Relaxed point defects in Cd4B6O13 (I-43m)

Each is one defect in a periodic cell, named by the atoms that it adds and removes. Nearby atoms may have rearranged, and its site needn't be the most stable one. Unless it was free, the lattice is the bulk crystal's, which may come from another functional.

O in place of one B atom (B23Cd16O53, charge +2, atomic moments summing to 0.9 μB), loosely relaxed in r2SCAN:
92
Lattice="-7.8064 -7.8064 0 -7.8064 0 -7.8064 0 -7.8064 -7.8064" pbc="T T T"
Cd -8.983 -9.046 -14.385
Cd -14.347 -14.501 -14.341
Cd -10.439 -12.906 -12.864
Cd -13.04 -10.552 -12.943
O -8.971 -8.908 -12.222
O -6.729 -6.676 -12.166
O -11.755 -11.717 -11.7
B -7.868 -9.751 -11.746
B -9.786 -7.803 -11.703
B -5.912 -7.813 -11.699
B -7.858 -5.863 -11.663
O -6.714 -8.971 -11.226
O -8.99 -6.671 -11.207
O -8.428 -10.589 -10.674
Cd -12.956 -12.977 -10.462
O -10.553 -8.274 -10.516
O -5.093 -7.371 -10.548
O -7.336 -5.077 -10.531
Cd -10.615 -10.451 -10.423
B -8.004 -11.739 -9.936
B -11.708 -7.818 -9.759
B -3.898 -7.8 -9.771
B -7.79 -3.917 -9.742
Cd -9.062 -14.442 -9.065
O -9.068 -12.241 -9.082
O -6.898 -11.106 -9.114
Cd -6.497 -8.896 -9.052
Cd -8.942 -6.606 -9.076
Cd -14.339 -9.075 -9.048
O -3.443 -6.662 -8.965
O -11.285 -6.523 -9.02
O -4.325 -8.955 -8.94
O -12.14 -8.887 -8.864
O -8.909 -4.422 -8.911
O -6.643 -3.436 -8.949
O -6.239 -12.124 -8.342
O -4.909 -11.767 -8.255
O -5.037 -5.05 -8.275
O -10.528 -10.557 -8.23
B -9.753 -11.765 -7.85
B -3.733 -9.692 -7.841
O -7.819 -7.837 -7.762
B -3.908 -5.87 -7.811
B -9.674 -3.887 -7.813
B -5.834 -3.906 -7.804
B -11.679 -9.767 -7.748
B -11.349 -6.087 -7.714
O -4.834 -10.628 -7.352
O -2.755 -5.069 -7.334
O -10.564 -5.035 -7.304
O -5.026 -2.762 -7.328
O -8.796 -11.348 -6.791
O -12.119 -6.723 -6.76
O -3.393 -8.953 -6.652
O -4.387 -6.691 -6.669
O -6.639 -4.367 -6.657
O -8.932 -3.436 -6.658
Cd -9.004 -9.162 -6.56
O -11.21 -8.997 -6.572
Cd -6.578 -6.55 -6.576
O -6.575 -12.349 -6.194
B -7.79 -3.912 -5.867
B -11.699 -7.848 -5.807
B -3.919 -7.823 -5.844
B -7.857 -11.758 -5.746
Cd -2.765 -5.157 -5.162
O -5.07 -8.349 -5.065
O -8.265 -5.094 -5.103
O -7.353 -2.758 -5.056
Cd -5.179 -2.65 -5.141
O -5.107 -0.439 -5.072
O -7.419 -10.539 -5.043
O -10.617 -7.301 -5.016
O -2.834 -7.325 -4.991
O -0.596 -5.01 -4.924
O -9.001 -8.96 -4.365
O -6.636 -6.678 -4.377
B -7.852 -9.757 -3.876
B -5.875 -7.863 -3.925
B -9.779 -7.804 -3.909
B -7.816 -5.891 -3.95
O -3.949 -3.884 -3.885
O -8.944 -6.678 -3.454
O -6.699 -8.957 -3.424
Cd -5.192 -5.243 -2.858
O -5.05 -7.384 -2.758
O -7.364 -5.027 -2.834
O -2.774 -0.464 -2.764
O -0.482 -2.781 -2.738
Cd -2.658 -2.663 -2.705
O -2.63 -2.714 -0.501
O -7.773 -7.806 -0.033

O in place of one B atom (B23Cd16O53, charge -2, atomic moments summing to 0.9 μB), loosely relaxed in r2SCAN:
92
Lattice="-7.8064 -7.8064 0 -7.8064 0 -7.8064 0 -7.8064 -7.8064" pbc="T T T"
Cd -14.367 -14.293 -14.396
Cd -8.928 -9.061 -14.448
Cd -13.08 -10.652 -13.169
Cd -10.482 -12.977 -12.903
O -8.944 -8.889 -12.279
O -6.742 -6.64 -12.158
O -11.797 -11.725 -11.779
B -7.866 -9.748 -11.764
B -9.764 -7.793 -11.704
B -5.937 -7.804 -11.701
B -7.907 -5.861 -11.644
O -6.735 -8.949 -11.22
O -8.942 -6.738 -11.106
O -8.446 -10.645 -10.77
O -10.618 -8.38 -10.653
O -5.062 -7.312 -10.614
Cd -13.035 -12.944 -10.532
Cd -10.585 -10.538 -10.481
O -7.4 -5.01 -10.506
B -7.807 -11.687 -9.924
B -11.665 -7.87 -9.774
B -3.892 -7.765 -9.822
B -7.866 -3.831 -9.723
O -6.588 -11.284 -9.421
Cd -9.017 -14.303 -9.11
Cd -14.361 -9.01 -9.068
Cd -6.524 -9.264 -8.957
O -12.189 -9.013 -8.953
O -4.259 -8.9 -9.041
O -3.422 -6.616 -9.009
Cd -8.875 -6.487 -8.971
O -9.039 -4.295 -8.959
O -8.905 -12.126 -8.948
O -11.042 -6.876 -8.904
O -6.711 -3.397 -8.909
O -10.559 -10.569 -8.286
O -5.052 -5.034 -8.341
B -9.724 -11.703 -7.815
B -11.716 -9.81 -7.791
O -7.785 -7.878 -7.808
B -11.485 -6.093 -7.788
B -3.895 -5.823 -7.849
B -5.874 -3.927 -7.809
B -4.011 -9.424 -7.691
B -9.812 -3.918 -7.744
O -4.878 -11.925 -7.587
O -2.748 -5.041 -7.388
O -10.39 -5.248 -7.293
O -5.046 -2.816 -7.306
O -5.277 -9.642 -7.174
O -3.227 -8.665 -6.734
O -12.169 -6.79 -6.723
O -6.679 -4.452 -6.697
O -8.957 -3.44 -6.659
O -9.011 -11.262 -6.6
Cd -9.032 -9.097 -6.584
O -11.258 -9.042 -6.616
Cd -6.504 -6.709 -6.587
O -4.36 -6.56 -6.635
O -6.756 -12.24 -6.378
B -11.747 -7.875 -5.852
B -7.804 -3.946 -5.888
B -3.823 -7.706 -5.797
B -7.881 -11.771 -5.711
Cd -2.809 -5.015 -5.196
O -10.618 -7.369 -5.078
O -8.288 -5.093 -5.114
O -7.329 -2.764 -5.11
Cd -5.162 -2.648 -5.097
O -5.132 -0.472 -5.068
O -4.91 -8.261 -4.97
O -2.733 -7.184 -4.978
O -7.418 -10.595 -4.924
O -0.678 -5.021 -4.863
O -8.949 -8.929 -4.408
O -6.647 -6.695 -4.413
B -9.785 -7.83 -3.955
B -7.836 -5.915 -3.979
B -7.832 -9.724 -3.869
B -5.787 -7.808 -3.899
O -3.922 -3.826 -3.832
O -9.002 -6.686 -3.519
O -6.647 -8.926 -3.431
O -7.469 -5.159 -2.827
O -2.766 -0.461 -2.826
O -5.028 -7.289 -2.695
Cd -5.299 -5.03 -2.669
O -0.521 -2.65 -2.67
Cd -2.757 -2.642 -2.454
O -4.735 -5.224 -0.55
O -2.949 -2.851 -0.278
O -7.767 -7.741 -0.058

Cd in place of one O atom (B24Cd17O51, charge +2), loosely relaxed in r2SCAN:
92
Lattice="-7.8064 -7.8064 0 -7.8064 0 -7.8064 0 -7.8064 -7.8064" pbc="T T T"
Cd -14.361 -14.363 -14.365
Cd -8.942 -8.946 -14.21
Cd -10.481 -12.934 -12.935
Cd -12.935 -10.479 -12.936
O -6.688 -6.69 -12.185
O -8.9 -8.9 -12.112
O -11.691 -11.689 -11.689
B -7.775 -9.748 -11.669
B -9.748 -7.775 -11.669
B -5.843 -7.816 -11.707
B -7.815 -5.844 -11.707
O -6.613 -8.971 -11.214
O -8.969 -6.614 -11.214
O -10.55 -8.263 -10.551
O -5.01 -7.319 -10.59
O -7.319 -5.01 -10.591
Cd -12.935 -12.935 -10.48
Cd -10.459 -10.459 -10.46
O -8.263 -10.549 -10.55
B -7.804 -3.923 -9.75
B -7.774 -11.668 -9.749
B -11.668 -7.776 -9.75
B -3.921 -7.805 -9.749
O -6.612 -11.213 -8.973
Cd -6.588 -9.02 -9.021
O -3.377 -6.679 -8.97
O -11.211 -6.616 -8.97
Cd -9.019 -6.59 -9.021
O -6.677 -3.378 -8.97
Cd -8.941 -14.209 -8.944
O -8.899 -12.111 -8.9
Cd -14.208 -8.943 -8.941
O -12.111 -8.904 -8.904
O -4.399 -8.928 -8.928
O -8.926 -4.4 -8.928
O -10.551 -10.552 -8.263
O -5.036 -5.037 -8.288
B -9.748 -11.668 -7.775
B -5.843 -11.706 -7.817
B -11.669 -9.749 -7.776
B -3.921 -9.749 -7.805
O -7.769 -7.772 -7.772
B -3.885 -5.859 -7.826
B -11.704 -5.844 -7.817
B -9.748 -3.923 -7.806
B -5.858 -3.887 -7.825
O -2.728 -5.053 -7.368
O -5.053 -2.729 -7.367
O -5.009 -10.591 -7.319
O -10.589 -5.009 -7.319
O -6.689 -12.184 -6.692
O -3.376 -8.97 -6.679
O -12.181 -6.69 -6.69
O -4.344 -6.682 -6.683
O -6.683 -4.347 -6.683
O -8.97 -3.379 -6.678
O -8.97 -11.212 -6.614
O -11.211 -8.969 -6.617
Cd -9.018 -9.02 -6.59
Cd -6.531 -6.532 -6.531
B -3.886 -7.825 -5.859
B -7.826 -3.888 -5.86
B -7.815 -11.706 -5.844
B -11.703 -7.817 -5.845
Cd -2.654 -5.192 -5.192
Cd -5.191 -2.656 -5.192
O -2.73 -7.367 -5.052
O -0.47 -5.064 -5.065
O -7.368 -2.732 -5.052
O -5.06 -0.471 -5.063
O -7.319 -10.59 -5.01
O -5.038 -8.288 -5.039
O -10.588 -7.319 -5.011
O -8.292 -5.04 -5.04
O -8.925 -8.927 -4.4
O -6.683 -6.683 -4.346
O -4.047 -4.049 -4.049
B -7.803 -9.75 -3.922
B -9.748 -7.805 -3.923
B -5.858 -7.825 -3.887
B -7.826 -5.86 -3.888
O -6.677 -8.97 -3.377
O -8.97 -6.677 -3.378
Cd -2.855 -2.856 -2.856
O -0.573 -2.76 -2.76
O -2.761 -0.574 -2.763
O -5.052 -7.366 -2.73
Cd -5.191 -5.192 -2.657
O -7.368 -5.051 -2.732
Cd -1.236 -1.233 -1.233
O -2.76 -2.762 -0.574
O -5.061 -5.063 -0.472

Cd in place of one O atom (B24Cd17O51, charge +4), loosely relaxed in r2SCAN:
92
Lattice="-7.8064 -7.8064 0 -7.8064 0 -7.8064 0 -7.8064 -7.8064" pbc="T T T"
O -15.54 -15.541 -15.527
Cd -9.076 -9.076 -14.351
Cd -14.435 -14.432 -13.883
Cd -10.461 -12.939 -12.875
Cd -12.939 -10.462 -12.874
O -8.931 -8.932 -12.152
B -7.839 -9.796 -11.67
B -9.796 -7.84 -11.672
O -11.745 -11.747 -11.645
B -5.66 -8.163 -11.532
B -8.166 -5.656 -11.533
O -6.71 -8.923 -11.131
O -8.924 -6.71 -11.131
O -5.035 -7.385 -10.594
O -7.387 -5.032 -10.595
O -8.302 -10.599 -10.545
O -10.601 -8.302 -10.548
Cd -12.956 -12.951 -10.386
Cd -10.499 -10.497 -10.43
B -7.802 -11.683 -9.708
B -3.915 -7.861 -9.687
B -11.684 -7.802 -9.709
B -7.861 -3.914 -9.687
Cd -9.257 -14.411 -8.975
Cd -14.412 -9.26 -8.975
O -8.916 -12.21 -8.903
O -6.664 -11.212 -8.907
Cd -6.61 -9.047 -8.88
O -4.412 -9.007 -8.938
O -12.21 -8.919 -8.909
O -11.211 -6.666 -8.905
O -3.554 -6.718 -8.885
Cd -9.046 -6.608 -8.882
O -9.006 -4.41 -8.936
O -6.715 -3.554 -8.889
O -10.513 -10.514 -8.22
O -5.139 -5.139 -8.233
B -9.762 -11.724 -7.795
B -5.842 -11.676 -7.777
B -11.724 -9.762 -7.798
B -3.916 -9.765 -7.75
B -3.982 -5.886 -7.756
B -11.675 -5.841 -7.777
B -5.886 -3.982 -7.757
O -7.858 -7.857 -7.668
B -9.765 -3.914 -7.749
O -2.812 -5.048 -7.397
O -5.048 -2.812 -7.4
O -5.052 -10.574 -7.259
O -10.574 -5.051 -7.259
O -6.659 -12.253 -6.673
O -12.249 -6.658 -6.671
O -8.975 -11.345 -6.57
O -11.345 -8.975 -6.573
O -3.443 -8.902 -6.647
O -4.389 -6.624 -6.555
O -6.625 -4.388 -6.557
O -8.905 -3.44 -6.643
Cd -9.13 -9.128 -6.501
Cd -6.595 -6.593 -6.515
B -7.767 -11.725 -5.858
B -11.724 -7.767 -5.858
B -3.911 -7.793 -5.797
B -7.793 -3.911 -5.797
Cd -2.692 -5.145 -5.259
Cd -5.144 -2.69 -5.262
O -0.356 -5.264 -5.057
O -5.262 -0.355 -5.054
O -7.341 -10.661 -4.962
O -5.022 -8.286 -4.962
O -10.659 -7.342 -4.964
O -2.742 -7.312 -4.996
O -8.284 -5.025 -4.966
O -7.311 -2.745 -4.992
O -8.952 -8.953 -4.331
O -6.666 -6.667 -4.336
O -3.745 -3.744 -4.039
B -9.767 -7.817 -3.85
B -5.872 -7.812 -3.879
B -7.813 -5.873 -3.881
B -7.816 -9.767 -3.849
O -6.664 -8.945 -3.37
O -8.946 -6.665 -3.371
Cd -4.991 -4.983 -2.914
O -5.054 -7.258 -2.706
O -7.26 -5.053 -2.707
O -0.466 -2.742 -2.673
O -2.746 -0.466 -2.675
Cd -2.651 -2.65 -2.567
Cd -6.469 -6.476 -1.151
O -4.988 -4.988 -0.537
O -2.761 -2.76 -0.393

Cd in place of one O atom (B24Cd17O51, charge +1, atomic moments summing to 0.6 μB), loosely relaxed in r2SCAN:
92
Lattice="-7.8064 -7.8064 0 -7.8064 0 -7.8064 0 -7.8064 -7.8064" pbc="T T T"
Cd -14.48 -14.43 -14.423
Cd -8.844 -8.834 -14.247
Cd -10.479 -12.928 -12.929
Cd -12.93 -10.476 -12.931
O -6.653 -6.658 -12.179
O -8.934 -8.935 -12.124
O -11.69 -11.687 -11.687
B -7.787 -9.747 -11.678
B -9.749 -7.789 -11.675
B -5.844 -7.794 -11.701
B -7.791 -5.849 -11.701
O -6.639 -8.947 -11.218
O -8.948 -6.641 -11.222
O -8.262 -10.555 -10.553
O -5.029 -7.313 -10.555
O -7.314 -5.05 -10.552
Cd -12.931 -12.932 -10.477
Cd -10.455 -10.459 -10.461
O -10.554 -8.262 -10.545
B -7.797 -3.932 -9.755
B -7.785 -11.679 -9.747
B -11.684 -7.784 -9.746
B -3.914 -7.797 -9.748
Cd -6.577 -9.024 -9.023
O -3.352 -6.675 -8.973
Cd -9.032 -6.581 -9.025
O -6.663 -3.389 -8.986
Cd -8.856 -14.251 -8.85
O -8.931 -12.127 -8.932
O -6.637 -11.219 -8.947
Cd -14.258 -8.924 -8.928
O -12.14 -8.923 -8.923
O -4.388 -8.92 -8.919
O -11.228 -6.636 -8.945
O -8.925 -4.391 -8.923
O -10.553 -10.546 -8.264
O -5.034 -5.046 -8.285
B -9.749 -11.677 -7.788
B -5.843 -11.703 -7.794
B -11.684 -9.746 -7.785
B -3.912 -9.747 -7.796
O -7.779 -7.777 -7.777
B -3.874 -5.866 -7.833
B -11.716 -5.843 -7.789
B -9.75 -3.917 -7.795
B -5.861 -3.89 -7.833
O -2.735 -5.046 -7.359
O -5.054 -2.738 -7.363
O -5.027 -10.557 -7.311
O -10.566 -5.031 -7.308
O -6.655 -12.184 -6.661
O -3.348 -8.972 -6.676
O -12.211 -6.659 -6.659
O -4.34 -6.694 -6.694
O -6.696 -4.35 -6.695
O -8.975 -3.358 -6.673
O -8.95 -11.223 -6.639
Cd -9.032 -9.026 -6.582
O -11.228 -8.945 -6.637
Cd -6.531 -6.537 -6.538
B -3.872 -7.833 -5.866
B -7.835 -3.876 -5.866
B -7.791 -11.704 -5.849
B -11.716 -7.79 -5.844
Cd -2.631 -5.191 -5.191
Cd -5.189 -2.641 -5.191
O -7.313 -10.554 -5.051
O -7.358 -2.73 -5.053
O -5.033 -8.284 -5.047
O -2.735 -7.359 -5.045
O -10.566 -7.309 -5.035
O -8.29 -5.033 -5.035
O -0.46 -5.023 -5.021
O -5.027 -0.47 -5.02
O -8.925 -8.923 -4.392
O -6.695 -6.695 -4.352
O -4.053 -4.058 -4.059
B -7.796 -9.755 -3.933
B -9.751 -7.795 -3.92
B -5.861 -7.833 -3.892
B -7.835 -5.865 -3.879
O -6.662 -8.987 -3.392
O -8.977 -6.671 -3.365
Cd -2.848 -2.86 -2.862
O -0.562 -2.814 -2.814
O -2.797 -0.573 -2.797
O -5.054 -7.363 -2.738
O -7.358 -5.054 -2.731
Cd -5.188 -5.19 -2.642
Cd -1.268 -1.28 -1.279
O -2.795 -2.795 -0.574
O -5.027 -5.021 -0.472

Cd in place of one O atom (B24Cd17O51, charge +3, atomic moments summing to 0.6 μB), loosely relaxed in r2SCAN:
92
Lattice="-7.8064 -7.8064 0 -7.8064 0 -7.8064 0 -7.8064 -7.8064" pbc="T T T"
O -7.796 -7.804 -15.43
Cd -9.097 -9.096 -14.324
Cd -14.461 -14.462 -13.93
Cd -10.461 -12.946 -12.878
Cd -12.946 -10.461 -12.878
O -8.947 -8.946 -12.131
O -11.738 -11.739 -11.655
B -7.842 -9.792 -11.665
B -9.794 -7.841 -11.665
B -5.646 -8.159 -11.536
B -8.161 -5.647 -11.535
O -6.71 -8.909 -11.139
O -8.913 -6.709 -11.137
O -5.038 -7.374 -10.589
O -7.377 -5.037 -10.589
O -8.293 -10.575 -10.524
O -10.58 -8.293 -10.527
Cd -12.943 -12.94 -10.398
Cd -10.494 -10.493 -10.435
B -7.812 -11.691 -9.713
B -11.692 -7.812 -9.713
B -3.905 -7.846 -9.69
B -7.846 -3.905 -9.689
Cd -9.22 -14.455 -8.936
O -8.941 -12.209 -8.932
O -6.679 -11.226 -8.892
Cd -14.454 -9.22 -8.937
Cd -6.61 -9.06 -8.887
O -4.409 -8.989 -8.933
O -12.209 -8.943 -8.933
O -11.226 -6.68 -8.891
O -3.531 -6.695 -8.904
Cd -9.06 -6.609 -8.885
O -8.989 -4.409 -8.932
O -6.694 -3.531 -8.906
O -10.504 -10.504 -8.228
O -5.141 -5.141 -8.243
B -9.759 -11.72 -7.811
B -5.846 -11.686 -7.764
B -11.72 -9.759 -7.812
B -3.92 -9.766 -7.751
B -3.972 -5.879 -7.769
B -11.686 -5.846 -7.764
B -5.879 -3.971 -7.77
B -9.767 -3.92 -7.751
O -7.85 -7.851 -7.676
O -2.823 -5.027 -7.394
O -5.028 -2.823 -7.394
O -5.065 -10.562 -7.268
O -10.563 -5.065 -7.269
O -6.638 -12.237 -6.637
O -8.959 -11.335 -6.596
O -11.334 -8.958 -6.598
O -3.456 -8.919 -6.638
O -12.236 -6.638 -6.636
O -4.381 -6.63 -6.573
O -6.631 -4.38 -6.574
O -8.921 -3.456 -6.637
Cd -9.122 -9.122 -6.494
Cd -6.589 -6.588 -6.506
B -7.765 -11.72 -5.855
B -11.718 -7.765 -5.856
B -3.914 -7.8 -5.801
B -7.801 -3.914 -5.802
Cd -2.7 -5.149 -5.26
Cd -5.149 -2.7 -5.26
O -7.348 -10.642 -4.972
O -5.04 -8.281 -4.986
O -10.639 -7.348 -4.975
O -2.758 -7.319 -4.981
O -0.378 -5.226 -5.044
O -8.281 -5.043 -4.99
O -7.319 -2.759 -4.979
O -5.224 -0.378 -5.044
O -8.933 -8.933 -4.323
O -6.684 -6.684 -4.329
O -3.757 -3.759 -4.027
B -5.868 -7.82 -3.876
B -7.82 -5.869 -3.878
B -7.803 -9.761 -3.847
B -9.76 -7.803 -3.848
O -6.639 -8.969 -3.373
O -8.969 -6.639 -3.374
Cd -4.989 -4.982 -2.879
O -5.025 -7.261 -2.737
O -7.262 -5.022 -2.74
O -0.468 -2.754 -2.688
O -2.755 -0.467 -2.689
Cd -2.648 -2.646 -2.575
Cd -6.492 -6.49 -1.161
O -4.986 -4.986 -0.521
O -2.777 -2.776 -0.401

B in place of one O atom (B25Cd16O51, charge +1), loosely relaxed in r2SCAN:
92
Lattice="-7.8064 -7.8064 0 -7.8064 0 -7.8064 0 -7.8064 -7.8064" pbc="T T T"
O -7.773 -7.774 -15.503
Cd -9.025 -9.027 -14.265
Cd -14.367 -14.363 -14.182
Cd -10.484 -12.967 -12.962
Cd -12.967 -10.486 -12.962
B -7.317 -7.313 -11.876
O -8.313 -8.307 -11.75
O -11.748 -11.753 -11.716
B -5.745 -8.074 -11.711
B -8.07 -5.751 -11.698
B -7.564 -9.847 -11.597
B -9.842 -7.565 -11.594
O -6.243 -9.425 -11.177
O -9.429 -6.239 -11.173
O -8.285 -10.552 -10.598
O -10.55 -8.285 -10.595
O -5.016 -7.369 -10.635
O -7.374 -5.003 -10.634
Cd -10.502 -10.502 -10.509
Cd -12.994 -12.988 -10.441
B -7.818 -11.741 -9.763
B -11.741 -7.821 -9.762
B -3.872 -7.809 -9.769
B -7.812 -3.868 -9.765
Cd -9.016 -14.412 -9.037
O -8.989 -12.207 -9.03
Cd -6.528 -9.092 -8.961
Cd -14.412 -9.015 -9.037
O -12.207 -8.994 -9.032
O -3.427 -6.636 -8.983
Cd -9.093 -6.531 -8.955
O -6.636 -3.425 -8.98
O -6.722 -11.27 -8.915
O -4.361 -8.922 -8.945
O -11.274 -6.726 -8.91
O -8.921 -4.361 -8.939
O -10.56 -10.563 -8.351
O -5.089 -5.089 -8.238
B -9.747 -11.688 -7.866
B -11.685 -9.748 -7.867
B -5.875 -11.739 -7.796
B -3.903 -9.789 -7.843
O -7.746 -7.763 -7.837
B -11.743 -5.876 -7.793
B -3.875 -5.855 -7.825
B -9.791 -3.904 -7.841
B -5.855 -3.875 -7.825
O -5.08 -10.564 -7.358
O -10.567 -5.082 -7.357
O -2.755 -5.015 -7.371
O -5.011 -2.757 -7.369
O -8.897 -11.18 -6.774
O -11.174 -8.894 -6.783
O -3.408 -9.018 -6.686
O -9.023 -3.409 -6.682
O -6.653 -12.204 -6.62
Cd -8.996 -9.001 -6.574
O -12.209 -6.656 -6.616
O -4.281 -6.677 -6.636
Cd -6.502 -6.504 -6.603
O -6.679 -4.283 -6.638
B -7.838 -11.674 -5.881
B -3.855 -7.88 -5.875
B -11.666 -7.839 -5.884
B -7.881 -3.858 -5.876
Cd -2.778 -5.185 -5.217
Cd -5.182 -2.785 -5.22
O -7.344 -10.547 -5.055
O -2.584 -7.524 -5.121
O -10.532 -7.341 -5.07
O -0.575 -4.976 -5.099
O -7.523 -2.586 -5.122
O -4.949 -0.588 -5.086
O -4.983 -8.292 -5.038
O -8.29 -4.985 -5.039
O -8.932 -8.933 -4.389
O -6.651 -6.652 -4.426
B -7.799 -9.733 -3.906
B -9.731 -7.796 -3.912
B -5.837 -7.792 -3.924
B -7.79 -5.838 -3.924
O -3.92 -3.928 -3.932
O -6.647 -8.927 -3.437
O -8.925 -6.648 -3.437
O -5.027 -7.304 -2.792
O -7.301 -5.027 -2.793
O -2.72 -0.467 -2.753
Cd -2.673 -2.666 -2.744
O -0.473 -2.709 -2.739
Cd -5.113 -5.119 -2.637
O -5.065 -5.065 -0.46
O -2.819 -2.819 -0.547

B in place of one O atom (B25Cd16O51, charge +3), loosely relaxed in r2SCAN:
92
Lattice="-7.8064 -7.8064 0 -7.8064 0 -7.8064 0 -7.8064 -7.8064" pbc="T T T"
Cd -9.063 -9.068 -14.688
Cd -14.49 -14.492 -13.952
Cd -10.482 -12.963 -12.993
Cd -12.966 -10.486 -12.984
O -8.824 -8.819 -12.23
B -7.673 -7.672 -12.05
O -11.695 -11.701 -11.77
B -8.099 -10.054 -11.811
B -10.071 -8.128 -11.819
B -5.421 -7.995 -11.607
B -7.973 -5.411 -11.597
O -6.71 -8.45 -11.268
O -8.406 -6.702 -11.25
O -8.338 -10.501 -10.571
O -10.5 -8.346 -10.57
O -4.822 -7.242 -10.647
O -7.225 -4.794 -10.648
Cd -12.86 -12.873 -10.42
Cd -10.627 -10.639 -10.339
B -7.829 -11.747 -9.741
B -11.75 -7.835 -9.743
B -3.755 -7.776 -9.705
B -7.769 -3.742 -9.702
Cd -8.949 -14.352 -9.052
Cd -14.352 -8.935 -9.054
O -9.003 -12.164 -9.002
Cd -6.566 -9.091 -9.005
O -12.168 -9.005 -9.003
O -4.376 -8.926 -8.997
Cd -9.092 -6.565 -9.003
O -8.919 -4.373 -8.998
O -6.729 -11.257 -8.93
O -11.26 -6.732 -8.934
O -3.357 -6.647 -8.896
O -6.651 -3.337 -8.884
O -5.001 -4.995 -8.284
O -10.557 -10.558 -8.242
O -7.773 -7.774 -7.852
B -9.785 -3.937 -7.852
O -7.731 -15.53 -7.803
B -5.892 -11.766 -7.776
B -9.735 -11.686 -7.789
B -3.935 -9.789 -7.849
B -11.685 -9.734 -7.79
B -11.764 -5.895 -7.778
B -3.859 -5.823 -7.797
B -5.825 -3.85 -7.795
O -5.089 -10.569 -7.376
O -10.563 -5.095 -7.382
O -2.727 -5.016 -7.301
O -5.011 -2.725 -7.296
O -8.899 -11.177 -6.713
O -11.167 -8.893 -6.721
O -3.441 -8.947 -6.715
O -4.355 -6.619 -6.65
O -8.948 -3.443 -6.712
O -6.686 -12.227 -6.603
Cd -8.98 -8.987 -6.56
O -12.224 -6.687 -6.604
Cd -6.568 -6.564 -6.578
O -6.62 -4.352 -6.648
B -7.811 -11.614 -5.873
B -11.61 -7.813 -5.876
B -3.979 -7.831 -5.935
B -7.829 -3.974 -5.93
Cd -2.811 -5.177 -5.175
Cd -5.169 -2.831 -5.17
O -5.095 -8.289 -5.132
O -8.288 -5.088 -5.124
O -7.329 -10.523 -5.036
O -2.817 -7.411 -5.012
O -10.524 -7.325 -5.038
O -0.602 -4.883 -4.955
O -7.404 -2.81 -5.016
O -4.876 -0.615 -4.959
O -8.912 -8.909 -4.384
O -6.624 -6.623 -4.384
B -7.783 -9.691 -3.889
B -9.695 -7.779 -3.892
B -5.848 -7.795 -3.945
B -7.794 -5.845 -3.942
O -3.919 -3.934 -3.846
O -6.632 -8.91 -3.438
O -8.912 -6.629 -3.437
O -4.965 -7.346 -2.836
O -7.342 -4.966 -2.831
Cd -2.647 -2.645 -2.71
O -0.46 -2.632 -2.694
O -2.644 -0.458 -2.7
Cd -5.169 -5.174 -2.605
O -2.782 -2.785 -0.504
O -5.074 -5.076 -0.444

B in place of one O atom (B25Cd16O51, charge +5), loosely relaxed in r2SCAN:
92
Lattice="-7.8064 -7.8064 0 -7.8064 0 -7.8064 0 -7.8064 -7.8064" pbc="T T T"
O -15.567 -15.575 -15.572
Cd -9.1 -9.102 -14.706
Cd -14.288 -14.29 -14.552
Cd -10.462 -12.964 -13.001
Cd -12.969 -10.465 -12.996
O -8.837 -8.839 -12.075
O -11.679 -11.679 -11.807
B -8.122 -10.208 -11.797
B -10.202 -8.126 -11.802
B -5.436 -7.91 -11.615
B -7.906 -5.435 -11.614
B -7.918 -7.929 -11.516
O -6.71 -8.442 -11.237
O -8.41 -6.716 -11.23
O -4.808 -7.211 -10.667
O -7.213 -4.793 -10.672
O -8.377 -10.601 -10.566
O -10.597 -8.372 -10.569
Cd -12.828 -12.821 -10.419
Cd -10.677 -10.673 -10.268
B -7.82 -11.785 -9.717
B -11.783 -7.821 -9.719
B -3.743 -7.764 -9.709
B -7.764 -3.739 -9.708
Cd -8.974 -14.38 -9.09
Cd -14.373 -8.975 -9.092
O -6.691 -11.232 -8.978
O -4.357 -8.908 -9.013
O -11.232 -6.691 -8.979
O -8.906 -4.358 -9.013
O -8.957 -12.193 -8.919
O -12.187 -8.96 -8.923
O -3.354 -6.645 -8.896
O -6.645 -3.352 -8.894
Cd -6.506 -9.086 -8.848
Cd -9.085 -6.51 -8.843
O -5.023 -5.023 -8.295
O -10.515 -10.517 -8.198
B -3.9 -9.754 -7.866
B -9.754 -3.9 -7.867
B -9.735 -11.705 -7.755
B -5.839 -11.697 -7.844
B -11.702 -9.735 -7.756
O -7.8 -7.802 -7.825
B -11.698 -5.839 -7.845
B -3.877 -5.829 -7.799
B -5.829 -3.876 -7.799
O -5.05 -10.539 -7.407
O -10.541 -5.049 -7.411
O -2.762 -5.011 -7.303
O -5.008 -2.762 -7.301
O -6.634 -12.143 -6.662
O -3.443 -8.925 -6.718
O -12.144 -6.635 -6.664
O -4.37 -6.619 -6.655
O -6.621 -4.371 -6.657
O -8.925 -3.445 -6.718
O -8.933 -11.244 -6.621
Cd -9.04 -9.043 -6.566
O -11.24 -8.929 -6.625
Cd -6.574 -6.574 -6.564
B -7.773 -11.642 -5.879
B -11.639 -7.771 -5.88
B -3.996 -7.811 -5.947
B -7.81 -3.997 -5.945
Cd -2.743 -5.133 -5.194
Cd -5.132 -2.746 -5.19
O -5.075 -8.281 -5.108
O -8.278 -5.08 -5.109
O -0.398 -5.108 -5.075
O -5.099 -0.401 -5.072
O -7.331 -10.593 -4.996
O -2.799 -7.4 -5.029
O -10.586 -7.328 -5.003
O -7.401 -2.802 -5.029
O -8.933 -8.932 -4.4
O -6.622 -6.623 -4.383
B -7.797 -9.706 -3.896
B -9.708 -7.795 -3.898
B -5.863 -7.795 -3.936
B -7.794 -5.864 -3.935
O -3.898 -3.899 -3.898
O -6.649 -8.918 -3.459
O -8.916 -6.652 -3.457
O -5.022 -7.348 -2.788
O -7.347 -5.022 -2.787
Cd -5.16 -5.16 -2.704
Cd -2.644 -2.642 -2.72
O -0.458 -2.63 -2.688
O -2.641 -0.457 -2.696
O -5.055 -5.054 -0.495
O -2.741 -2.741 -0.507
